Relaxed structures from a DFT study of the reaction AsH2C(CH3)3(g) → AsHC(CH3)3* + H* (dissociative adsorption) at neighbouring atoms of two dimers in one row (bare Si and bare Si) on clean Si(001)-2×1

They can include metastable forms and reference structures, such as a clean host or a free molecule. Learned potentials proposed many of the starting structures, and made any amorphous part.

A slab (AsC4H43Si112), relaxed in r2SCAN+rVV10 with the first 64 atoms held:
160
Lattice="15.3748 0 0 0 15.3748 0 0 0 27.5" pbc="T T F"
H 1.922 0.789 6
H 5.766 0.789 6
H 9.609 0.789 6
H 13.453 0.789 6
H 1.922 3.055 6
H 5.766 3.055 6
H 9.609 3.055 6
H 13.453 3.055 6
H 1.922 4.633 6
H 5.766 4.633 6
H 9.609 4.633 6
H 13.453 4.633 6
H 1.922 6.899 6
H 5.766 6.899 6
H 9.609 6.899 6
H 13.453 6.899 6
H 1.922 8.476 6
H 5.766 8.476 6
H 9.609 8.476 6
H 13.453 8.476 6
H 1.922 10.742 6
H 5.766 10.742 6
H 9.609 10.742 6
H 13.453 10.742 6
H 1.922 12.32 6
H 5.766 12.32 6
H 9.609 12.32 6
H 13.453 12.32 6
H 1.922 14.586 6
H 5.766 14.586 6
H 9.609 14.586 6
H 13.453 14.586 6
Si 1.922 1.922 6.968
Si 5.766 1.922 6.968
Si 9.609 1.922 6.968
Si 13.453 1.922 6.968
Si 1.922 5.766 6.968
Si 5.766 5.766 6.968
Si 9.609 5.766 6.968
Si 13.453 5.766 6.968
Si 1.922 9.609 6.968
Si 5.766 9.609 6.968
Si 9.609 9.609 6.968
Si 13.453 9.609 6.968
Si 1.922 13.453 6.968
Si 5.766 13.453 6.968
Si 9.609 13.453 6.968
Si 13.453 13.453 6.968
Si 0 1.922 8.327
Si 3.844 1.922 8.327
Si 7.687 1.922 8.327
Si 11.531 1.922 8.327
Si 0 5.766 8.327
Si 3.844 5.766 8.327
Si 7.687 5.766 8.327
Si 11.531 5.766 8.327
Si 0 9.609 8.327
Si 3.844 9.609 8.327
Si 7.687 9.609 8.327
Si 11.531 9.609 8.327
Si 0 13.453 8.327
Si 3.844 13.453 8.327
Si 7.687 13.453 8.327
Si 11.531 13.453 8.327
Si 3.864 -0.001 9.687
Si 11.54 -0.001 9.69
Si 15.314 0.001 9.68
Si 3.9 3.842 9.675
Si 7.669 3.843 9.681
Si 11.59 3.846 9.683
Si 15.355 3.844 9.685
Si 3.864 7.687 9.683
Si 7.64 7.69 9.688
Si 11.557 7.687 9.68
Si 15.316 7.686 9.68
Si 3.905 11.533 9.679
Si 7.668 11.531 9.686
Si 11.581 11.53 9.687
Si 15.357 11.531 9.685
Si 7.629 15.372 9.688
Si 1.95 3.843 10.939
Si 9.634 3.851 10.943
Si 1.895 7.686 10.939
Si 9.603 7.699 10.948
Si 1.952 11.533 10.94
Si 1.892 15.373 10.941
Si 9.628 11.527 10.958
Si 9.578 15.362 10.964
Si 13.426 0.006 11.133
Si 5.784 3.836 11.124
Si 13.478 3.847 11.143
Si 5.744 7.69 11.134
Si 13.433 7.682 11.136
Si 5.786 11.539 11.137
Si 13.475 11.529 11.136
Si 5.74 15.369 11.147
Si 1.921 1.921 12.266
Si 9.613 1.929 12.267
Si 1.922 5.764 12.266
Si 9.642 5.776 12.259
Si 1.925 9.609 12.265
Si 9.615 9.609 12.281
Si 9.568 13.436 12.295
Si 1.924 13.452 12.272
Si 5.76 1.925 12.544
Si 13.455 1.923 12.548
Si 5.749 5.755 12.521
Si 5.762 9.614 12.536
Si 13.464 9.606 12.539
Si 13.466 13.457 12.532
Si 13.449 5.765 12.554
Si 5.771 13.453 12.565
Si 7.785 5.804 13.739
Si 0.107 1.815 13.802
Si 7.789 1.834 13.793
Si 3.736 2.026 13.802
Si 11.429 2.041 13.801
Si 3.738 5.651 13.8
Si 11.417 5.696 13.799
Si 0.106 5.871 13.8
Si 0.109 9.495 13.796
Si 7.797 9.623 13.756
Si 11.441 9.613 13.787
Si 3.742 9.714 13.797
Si 3.74 13.342 13.808
Si 11.44 13.411 13.774
Si 7.793 13.505 13.832
Si 0.106 13.564 13.803
Si 10.517 0.031 14.524
Si 0.992 3.844 14.536
Si 8.723 3.828 14.533
Si 2.86 7.684 14.531
Si 0.979 11.528 14.529
Si 2.855 15.37 14.541
Si 10.809 7.666 14.915
Si 8.419 7.699 14.981
Si 8.326 11.535 15.037
Si 10.734 11.523 14.962
Si 8.308 0.012 15.2
Si 10.935 3.86 15.244
Si 0.629 0.002 15.264
Si 3.217 3.84 15.263
Si 0.637 7.684 15.258
Si 3.201 11.523 15.254
H 7.868 7.633 16.362
H 6.388 13.72 16.545
H 6.121 10.608 16.606
As 7.52 10.844 17.171
H 5.087 12.832 17.353
C 6.024 13.37 17.513
H 8.782 13.644 17.572
H 5.808 14.257 18.122
C 7.048 12.498 18.224
C 8.344 13.253 18.493
H 9.085 12.619 18.987
H 8.144 14.108 19.148
H 5.552 11.388 19.359
C 6.46 11.969 19.532
H 7.172 11.343 20.074
H 6.196 12.814 20.177

A slab (AsC4H43Si112), relaxed in r2SCAN+rVV10 with the first 64 atoms held:
160
Lattice="15.3748 0 0 0 15.3748 0 0 0 27.5" pbc="T T F"
H 1.922 0.789 6
H 5.766 0.789 6
H 9.609 0.789 6
H 13.453 0.789 6
H 1.922 3.055 6
H 5.766 3.055 6
H 9.609 3.055 6
H 13.453 3.055 6
H 1.922 4.633 6
H 5.766 4.633 6
H 9.609 4.633 6
H 13.453 4.633 6
H 1.922 6.899 6
H 5.766 6.899 6
H 9.609 6.899 6
H 13.453 6.899 6
H 1.922 8.476 6
H 5.766 8.476 6
H 9.609 8.476 6
H 13.453 8.476 6
H 1.922 10.742 6
H 5.766 10.742 6
H 9.609 10.742 6
H 13.453 10.742 6
H 1.922 12.32 6
H 5.766 12.32 6
H 9.609 12.32 6
H 13.453 12.32 6
H 1.922 14.586 6
H 5.766 14.586 6
H 9.609 14.586 6
H 13.453 14.586 6
Si 1.922 1.922 6.968
Si 5.766 1.922 6.968
Si 9.609 1.922 6.968
Si 13.453 1.922 6.968
Si 1.922 5.766 6.968
Si 5.766 5.766 6.968
Si 9.609 5.766 6.968
Si 13.453 5.766 6.968
Si 1.922 9.609 6.968
Si 5.766 9.609 6.968
Si 9.609 9.609 6.968
Si 13.453 9.609 6.968
Si 1.922 13.453 6.968
Si 5.766 13.453 6.968
Si 9.609 13.453 6.968
Si 13.453 13.453 6.968
Si 0 1.922 8.327
Si 3.844 1.922 8.327
Si 7.687 1.922 8.327
Si 11.531 1.922 8.327
Si 0 5.766 8.327
Si 3.844 5.766 8.327
Si 7.687 5.766 8.327
Si 11.531 5.766 8.327
Si 0 9.609 8.327
Si 3.844 9.609 8.327
Si 7.687 9.609 8.327
Si 11.531 9.609 8.327
Si 0 13.453 8.327
Si 3.844 13.453 8.327
Si 7.687 13.453 8.327
Si 11.531 13.453 8.327
Si 3.864 0 9.689
Si 7.626 0 9.682
Si 11.546 0 9.683
Si 15.312 0 9.68
Si 3.907 3.842 9.681
Si 7.674 3.841 9.686
Si 11.585 3.844 9.689
Si 15.35 3.843 9.684
Si 3.861 7.687 9.686
Si 7.636 7.687 9.679
Si 11.557 7.687 9.679
Si 15.309 7.687 9.679
Si 3.907 11.533 9.681
Si 7.675 11.533 9.686
Si 11.585 11.531 9.689
Si 15.35 11.532 9.685
Si 1.891 0 10.94
Si 9.579 0 10.94
Si 1.949 3.841 10.933
Si 1.888 7.687 10.937
Si 9.592 7.687 10.934
Si 1.949 11.534 10.933
Si 9.632 3.844 10.961
Si 9.631 11.53 10.962
Si 5.743 0 11.148
Si 13.426 0 11.135
Si 5.796 3.835 11.137
Si 13.475 3.851 11.146
Si 5.748 7.687 11.132
Si 13.432 7.687 11.142
Si 5.796 11.539 11.137
Si 13.475 11.523 11.146
Si 1.924 1.924 12.265
Si 9.61 1.914 12.276
Si 1.915 5.761 12.258
Si 9.668 5.776 12.266
Si 1.915 9.614 12.258
Si 9.668 9.598 12.266
Si 1.924 13.451 12.265
Si 9.61 13.462 12.277
Si 13.456 1.92 12.541
Si 5.759 5.763 12.534
Si 5.758 9.611 12.535
Si 13.456 13.454 12.541
Si 5.775 1.921 12.563
Si 13.432 5.77 12.557
Si 13.433 9.604 12.557
Si 5.776 13.454 12.562
Si 0.105 1.814 13.798
Si 7.804 1.797 13.824
Si 3.738 2.029 13.803
Si 11.436 2.017 13.802
Si 3.73 5.652 13.786
Si 7.808 5.781 13.756
Si 11.414 5.808 13.822
Si 0.097 5.872 13.792
Si 0.097 9.5 13.794
Si 7.807 9.591 13.755
Si 11.415 9.565 13.821
Si 3.73 9.725 13.786
Si 3.738 13.349 13.803
Si 11.437 13.359 13.802
Si 0.105 13.557 13.797
Si 7.803 13.577 13.824
Si 2.842 0.001 14.532
Si 0.982 3.846 14.532
Si 8.746 3.8 14.535
Si 2.853 7.689 14.512
Si 0.983 11.526 14.532
Si 8.743 11.573 14.535
Si 10.552 0 14.551
Si 8.727 7.686 14.813
Si 10.953 3.888 15.174
Si 0.638 7.686 15.247
Si 11.071 7.687 15.244
Si 10.95 11.487 15.17
Si 0.619 -0.001 15.259
Si 8.327 0 15.294
Si 3.212 3.846 15.258
Si 3.212 11.531 15.259
H 5.511 6.404 16.11
H 5.516 8.971 16.099
As 8.006 7.687 17.112
C 5.47 6.434 17.202
C 5.478 8.952 17.191
H 4.413 6.416 17.489
H 4.422 8.98 17.481
H 5.932 5.523 17.588
H 5.947 9.864 17.567
H 8.642 6.532 17.834
C 6.126 7.693 17.754
H 8.648 8.839 17.832
C 6.134 7.7 19.277
H 5.1 7.705 19.634
H 6.622 6.814 19.686
H 6.627 8.588 19.678

A slab (AsC4H43Si112), relaxed in r2SCAN+rVV10 with the first 64 atoms held:
160
Lattice="15.3748 0 0 0 15.3748 0 0 0 27.5" pbc="T T F"
H 1.922 0.789 6
H 5.766 0.789 6
H 9.609 0.789 6
H 13.453 0.789 6
H 1.922 3.055 6
H 5.766 3.055 6
H 9.609 3.055 6
H 13.453 3.055 6
H 1.922 4.633 6
H 5.766 4.633 6
H 9.609 4.633 6
H 13.453 4.633 6
H 1.922 6.899 6
H 5.766 6.899 6
H 9.609 6.899 6
H 13.453 6.899 6
H 1.922 8.476 6
H 5.766 8.476 6
H 9.609 8.476 6
H 13.453 8.476 6
H 1.922 10.742 6
H 5.766 10.742 6
H 9.609 10.742 6
H 13.453 10.742 6
H 1.922 12.32 6
H 5.766 12.32 6
H 9.609 12.32 6
H 13.453 12.32 6
H 1.922 14.586 6
H 5.766 14.586 6
H 9.609 14.586 6
H 13.453 14.586 6
Si 1.922 1.922 6.968
Si 5.766 1.922 6.968
Si 9.609 1.922 6.968
Si 13.453 1.922 6.968
Si 1.922 5.766 6.968
Si 5.766 5.766 6.968
Si 9.609 5.766 6.968
Si 13.453 5.766 6.968
Si 1.922 9.609 6.968
Si 5.766 9.609 6.968
Si 9.609 9.609 6.968
Si 13.453 9.609 6.968
Si 1.922 13.453 6.968
Si 5.766 13.453 6.968
Si 9.609 13.453 6.968
Si 13.453 13.453 6.968
Si 0 1.922 8.327
Si 3.844 1.922 8.327
Si 7.687 1.922 8.327
Si 11.531 1.922 8.327
Si 0 5.766 8.327
Si 3.844 5.766 8.327
Si 7.687 5.766 8.327
Si 11.531 5.766 8.327
Si 0 9.609 8.327
Si 3.844 9.609 8.327
Si 7.687 9.609 8.327
Si 11.531 9.609 8.327
Si 0 13.453 8.327
Si 3.844 13.453 8.327
Si 7.687 13.453 8.327
Si 11.531 13.453 8.327
Si 3.868 -0.001 9.692
Si 7.633 0 9.681
Si 11.555 0.004 9.683
Si 15.322 0.003 9.68
Si 3.892 3.842 9.68
Si 7.667 3.842 9.687
Si 11.582 3.841 9.684
Si 15.34 3.842 9.689
Si 3.882 7.689 9.681
Si 7.647 7.691 9.684
Si 11.57 7.687 9.674
Si 15.334 7.686 9.681
Si 3.893 11.531 9.684
Si 7.652 11.53 9.684
Si 11.563 11.531 9.689
Si 15.342 11.532 9.687
Si 1.894 0 10.949
Si 9.591 0.006 10.939
Si 1.933 3.838 10.941
Si 1.918 7.688 10.939
Si 9.615 7.695 10.932
Si 1.933 11.536 10.944
Si 9.633 3.844 10.954
Si 9.607 11.524 10.959
Si 13.438 0.012 11.135
Si 5.78 3.84 11.131
Si 5.762 7.697 11.141
Si 13.451 7.678 11.13
Si 5.774 11.529 11.146
Si 13.454 11.528 11.14
Si 5.751 15.366 11.147
Si 13.461 3.846 11.153
Si 9.68 5.777 12.245
Si 1.927 1.921 12.278
Si 9.608 1.919 12.283
Si 1.98 5.763 12.259
Si 1.982 9.61 12.264
Si 9.608 9.601 12.282
Si 1.929 13.454 12.28
Si 9.555 13.46 12.259
Si 5.775 1.921 12.543
Si 5.735 5.764 12.525
Si 13.414 9.596 12.537
Si 13.478 13.461 12.53
Si 13.453 1.922 12.567
Si 13.397 5.772 12.559
Si 5.757 9.611 12.564
Si 5.792 13.448 12.561
Si 7.802 5.787 13.688
Si 0.113 1.808 13.824
Si 7.789 1.804 13.819
Si 3.755 2.024 13.803
Si 11.424 2.028 13.829
Si 0.086 5.752 13.756
Si 3.728 5.752 13.819
Si 11.38 5.815 13.85
Si 11.412 9.45 13.835
Si 0.088 9.608 13.76
Si 3.73 9.62 13.826
Si 7.805 9.676 13.782
Si 3.759 13.347 13.802
Si 7.817 13.464 13.825
Si 11.441 13.463 13.753
Si 0.113 13.57 13.821
Si 10.446 0.04 14.548
Si 1.086 3.797 14.537
Si 8.721 3.816 14.524
Si 1.149 7.677 14.524
Si 10.487 11.476 14.503
Si 1.072 11.573 14.534
Si 2.877 15.372 14.54
Si 8.591 7.702 14.821
Si 3.294 3.87 15.232
Si 10.926 3.895 15.198
Si 3.345 7.683 15.177
Si 3.275 11.507 15.229
Si 8.287 11.549 15.158
Si 0.652 0 15.269
Si 10.95 7.651 15.334
Si 8.239 15.338 15.253
H 5.899 6.877 16.45
As 7.294 7.32 16.824
H 6.438 10.22 16.955
H 5.049 9.227 17.449
H 7.805 6.081 17.51
C 5.998 9.656 17.781
H 8.749 9.754 17.924
C 6.95 8.593 18.315
H 5.782 10.369 18.582
C 8.287 9.188 18.736
H 5.368 7.326 19.117
H 8.99 8.422 19.072
C 6.303 7.791 19.437
H 8.118 9.878 19.568
H 6.966 7.016 19.826
H 6.068 8.474 20.26

A slab (AsC4H43Si112), relaxed in r2SCAN+rVV10 with the first 64 atoms held:
160
Lattice="15.3748 0 0 0 15.3748 0 0 0 27.5" pbc="T T F"
H 1.922 0.789 6
H 5.766 0.789 6
H 9.609 0.789 6
H 13.453 0.789 6
H 1.922 3.055 6
H 5.766 3.055 6
H 9.609 3.055 6
H 13.453 3.055 6
H 1.922 4.633 6
H 5.766 4.633 6
H 9.609 4.633 6
H 13.453 4.633 6
H 1.922 6.899 6
H 5.766 6.899 6
H 9.609 6.899 6
H 13.453 6.899 6
H 1.922 8.476 6
H 5.766 8.476 6
H 9.609 8.476 6
H 13.453 8.476 6
H 1.922 10.742 6
H 5.766 10.742 6
H 9.609 10.742 6
H 13.453 10.742 6
H 1.922 12.32 6
H 5.766 12.32 6
H 9.609 12.32 6
H 13.453 12.32 6
H 1.922 14.586 6
H 5.766 14.586 6
H 9.609 14.586 6
H 13.453 14.586 6
Si 1.922 1.922 6.968
Si 5.766 1.922 6.968
Si 9.609 1.922 6.968
Si 13.453 1.922 6.968
Si 1.922 5.766 6.968
Si 5.766 5.766 6.968
Si 9.609 5.766 6.968
Si 13.453 5.766 6.968
Si 1.922 9.609 6.968
Si 5.766 9.609 6.968
Si 9.609 9.609 6.968
Si 13.453 9.609 6.968
Si 1.922 13.453 6.968
Si 5.766 13.453 6.968
Si 9.609 13.453 6.968
Si 13.453 13.453 6.968
Si 0 1.922 8.327
Si 3.844 1.922 8.327
Si 7.687 1.922 8.327
Si 11.531 1.922 8.327
Si 0 5.766 8.327
Si 3.844 5.766 8.327
Si 7.687 5.766 8.327
Si 11.531 5.766 8.327
Si 0 9.609 8.327
Si 3.844 9.609 8.327
Si 7.687 9.609 8.327
Si 11.531 9.609 8.327
Si 0 13.453 8.327
Si 3.844 13.453 8.327
Si 7.687 13.453 8.327
Si 11.531 13.453 8.327
Si 3.861 0 9.685
Si 7.629 0 9.684
Si 11.55 0.002 9.684
Si 15.309 0 9.684
Si 3.907 3.844 9.681
Si 7.671 3.844 9.684
Si 11.59 3.844 9.685
Si 15.354 3.844 9.687
Si 3.861 7.687 9.685
Si 7.629 7.688 9.684
Si 11.55 7.685 9.684
Si 15.308 7.687 9.683
Si 3.909 11.531 9.679
Si 7.673 11.531 9.683
Si 11.596 11.531 9.679
Si 15.356 11.531 9.686
Si 1.89 0 10.941
Si 9.586 0 10.943
Si 1.952 3.845 10.938
Si 9.635 3.844 10.948
Si 1.89 7.689 10.94
Si 9.586 7.687 10.943
Si 1.954 11.531 10.937
Si 9.644 11.532 10.937
Si 5.739 -0.001 11.139
Si 5.794 3.844 11.139
Si 13.476 3.844 11.145
Si 5.739 7.689 11.139
Si 13.422 7.688 11.145
Si 5.793 11.531 11.136
Si 13.479 11.531 11.142
Si 13.422 15.373 11.145
Si 1.92 1.924 12.266
Si 9.604 1.922 12.271
Si 1.918 5.767 12.266
Si 9.603 5.766 12.274
Si 1.921 9.612 12.267
Si 9.611 9.607 12.256
Si 1.922 13.45 12.266
Si 9.611 13.456 12.257
Si 5.765 1.922 12.546
Si 5.766 5.767 12.546
Si 5.773 9.611 12.545
Si 5.774 13.451 12.545
Si 13.443 1.922 12.555
Si 13.444 5.766 12.555
Si 13.44 9.611 12.554
Si 13.438 13.45 12.553
Si 0.102 1.818 13.802
Si 7.786 1.811 13.805
Si 3.739 2.031 13.799
Si 11.413 2.023 13.811
Si 3.738 5.66 13.797
Si 11.414 5.663 13.812
Si 0.103 5.869 13.803
Si 7.785 5.877 13.809
Si 0.101 9.501 13.802
Si 7.821 9.528 13.76
Si 3.743 9.717 13.796
Si 11.41 9.731 13.808
Si 3.744 13.347 13.795
Si 11.409 13.329 13.81
Si 7.82 13.534 13.761
Si 0.101 13.553 13.798
Si 2.859 0.001 14.531
Si 0.998 3.843 14.534
Si 8.662 3.844 14.541
Si 2.853 7.689 14.53
Si 10.53 7.702 14.526
Si 0.986 11.528 14.542
Si 10.528 15.36 14.526
Si 8.53 11.531 14.792
Si 8.305 7.715 15.235
Si 8.302 15.35 15.233
Si 0.635 15.372 15.246
Si 3.223 3.846 15.26
Si 10.884 3.843 15.26
Si 0.631 7.686 15.258
Si 3.219 11.532 15.257
Si 10.906 11.529 15.308
As 7.307 11.527 16.875
H 6.268 12.612 16.91
H 6.432 10.312 17.006
H 9.785 12.93 17.884
H 9.863 10.406 18.016
H 8.383 13.825 18.497
C 8.196 11.654 18.648
H 8.521 9.497 18.739
C 9.008 12.943 18.652
C 9.09 10.428 18.787
H 6.437 12.535 19.592
H 9.501 13.044 19.624
H 6.501 10.765 19.694
C 7.101 11.676 19.708
H 9.589 10.468 19.76
H 7.572 11.75 20.693
